Relaxed structures: Fm-3m YH2(110) on Pnma PtSi(101)

3 cells of YH2(110) on 2 of PtSi(101), with [1-10] along [010]; the film is strained by +4.9% and −1.8% in the plane and −1.2% along its normal. The learned potential PET-MAD placed the film on the substrate, for up to three pairs of terminations. DFT then relaxed up to 6 Å on each side of the interface, with the rest of the substrate held and the rest of the film rigid, and the same atoms of each slab alone.

The interface (42 H, 24 Pt, 24 Si and 21 Y atoms), relaxed in r2SCAN+rVV10:
111
Lattice="3.6061 0 0 0 16.3295 0 0 0 38.4" pbc="T T F"
Si 0.901 5.942 7.431
Si 0.901 14.107 7.431
Pt 2.698 4.354 7.527
Pt 2.698 12.518 7.527
Pt 0.9 0.203 7.563
Pt 0.9 8.368 7.563
Si 0.899 2.577 8.092
Si 0.899 10.742 8.092
Si 2.705 0.484 8.997
Si 2.705 8.649 8.997
Si 2.713 5.231 9.671
Si 2.713 13.395 9.671
Pt 2.697 2.79 9.926
Pt 2.697 10.955 9.926
Pt 0.911 6.804 9.954
Pt 0.911 14.969 9.954
Pt 2.71 0.395 11.449
Pt 2.71 8.56 11.449
Pt 0.896 4.449 11.509
Pt 0.896 12.614 11.509
Si 0.904 2.035 11.626
Si 0.904 10.2 11.626
Si 0.902 6.823 12.329
Si 0.902 14.988 12.329
Si 2.705 4.743 13.1
Si 2.705 12.908 13.1
Si 2.712 1.369 13.805
Si 2.71 9.565 13.756
Pt 2.703 7.122 13.899
Pt 2.701 15.321 13.937
Pt 0.911 2.972 13.979
Pt 0.911 11.241 13.963
Pt 0.901 8.851 15.373
Pt 2.713 4.671 15.474
Si 0.906 6.343 15.537
Pt 2.717 12.955 15.528
Pt 0.898 0.621 15.616
Si 0.911 14.565 15.83
Si 0.905 2.986 16.435
Si 0.905 11.131 16.394
Si 2.708 9.103 17.289
Si 2.707 0.87 17.408
Pt 0.906 7.389 17.651
Si 2.709 5.827 17.784
Si 2.71 13.97 17.848
Pt 2.707 3.43 18.005
Pt 2.707 11.45 17.957
Pt 0.907 15.531 18.23
H 2.71 3.415 19.706
H 2.71 11.25 19.687
Y 0.906 1.816 19.786
Y 0.906 12.871 19.951
H 2.709 6.143 20.276
Y 0.906 7.42 20.339
H 2.709 8.662 20.344
H 2.709 1.236 20.713
H 2.709 13.559 20.749
Y 2.709 15.557 21.441
H 0.906 3.213 21.646
H 0.906 0.522 21.719
H 0.906 11.508 21.749
Y 2.709 4.665 21.838
H 0.906 14.258 21.768
H 0.906 5.9 21.912
Y 2.709 10.095 21.912
H 0.906 8.867 21.972
H 2.709 0.516 23.477
H 2.709 14.254 23.497
Y 0.905 1.926 23.604
H 2.709 3.239 23.578
H 2.709 5.999 23.631
H 2.709 11.528 23.628
Y 0.906 12.839 23.631
Y 0.905 7.364 23.67
H 2.709 8.723 23.657
H 0.905 0.572 25.413
H 0.905 3.294 25.413
Y 2.708 4.654 25.413
H 0.905 6.015 25.413
H 0.905 8.737 25.413
Y 2.708 10.098 25.413
H 0.905 11.458 25.413
H 0.905 14.18 25.413
Y 2.708 15.541 25.413
H 2.709 0.547 27.223
Y 0.907 1.932 27.207
H 2.709 3.321 27.219
H 2.709 5.99 27.223
Y 0.907 7.375 27.207
H 2.709 8.764 27.219
H 2.709 11.433 27.223
Y 0.907 12.818 27.207
H 2.709 14.207 27.219
H 0.907 0.541 29.025
H 0.909 3.328 29.028
H 0.907 5.984 29.025
H 0.909 8.771 29.028
H 0.907 11.427 29.025
H 0.909 14.214 29.028
Y 2.712 4.654 29.089
Y 2.712 10.097 29.089
Y 2.712 15.54 29.089
Y 0.916 1.931 30.64
Y 0.916 7.374 30.64
Y 0.916 12.817 30.64
H 2.719 0.659 30.98
H 2.715 3.207 30.983
H 2.719 6.103 30.98
H 2.715 8.651 30.983
H 2.719 11.546 30.98
H 2.715 14.094 30.983

The strained slab of Fm-3m YH2(110) alone (42 H and 21 Y atoms), relaxed in r2SCAN+rVV10:
63
Lattice="3.6061 0 0 0 16.3295 0 0 0 25.6" pbc="T T F"
H 2.712 0.632 7.272
H 2.712 3.229 7.271
H 2.711 6.075 7.273
H 2.712 8.672 7.272
H 2.711 11.518 7.273
H 2.712 14.115 7.271
Y 0.908 1.93 7.573
Y 0.908 7.374 7.574
Y 0.908 12.817 7.574
H 0.906 0.531 9.178
H 0.906 3.331 9.177
Y 2.71 4.652 9.15
H 0.906 5.974 9.178
H 0.906 8.774 9.178
Y 2.709 10.096 9.151
H 0.906 11.417 9.178
H 0.906 14.217 9.177
Y 2.709 15.539 9.151
H 2.708 0.547 10.998
Y 0.904 1.93 11.003
H 2.708 3.314 10.998
H 2.708 5.991 10.998
Y 0.904 7.374 11.002
H 2.707 8.757 10.998
H 2.707 11.434 10.998
Y 0.904 12.817 11.002
H 2.707 14.2 10.998
H 0.904 0.57 12.802
H 0.904 3.291 12.802
Y 2.707 4.652 12.802
H 0.904 6.013 12.802
H 0.904 8.735 12.802
Y 2.707 10.095 12.802
H 0.904 11.456 12.802
H 0.904 14.178 12.802
Y 2.707 15.538 12.802
H 2.707 0.545 14.612
Y 0.906 1.93 14.596
H 2.707 3.318 14.608
H 2.707 5.988 14.612
Y 0.906 7.373 14.596
H 2.707 8.761 14.608
H 2.707 11.431 14.612
Y 0.906 12.816 14.596
H 2.707 14.205 14.608
H 0.905 0.538 16.414
H 0.907 3.325 16.417
H 0.905 5.981 16.414
H 0.907 8.768 16.417
H 0.905 11.425 16.414
H 0.907 14.211 16.417
Y 2.711 4.652 16.478
Y 2.711 10.095 16.478
Y 2.711 15.538 16.478
Y 0.914 1.929 18.029
Y 0.914 7.372 18.029
Y 0.914 12.815 18.029
H 2.717 0.657 18.369
H 2.713 3.205 18.372
H 2.717 6.1 18.369
H 2.713 8.648 18.372
H 2.717 11.543 18.369
H 2.713 14.091 18.372
